Relaxed structures: bilayer Bi2Te3

The layers stand free in vacuum.

One layer alone (Bi2Te3), relaxed in r2SCAN+rVV10:
5
Lattice="4.3818 0 0 -2.1909 3.7947 0 0 0 32.4" pbc="T T F"
Te 2.191 1.265 17.693
Bi 0 0 19.403
Te 0 2.53 21.454
Bi 2.191 1.265 23.506
Te 0 0 25.216
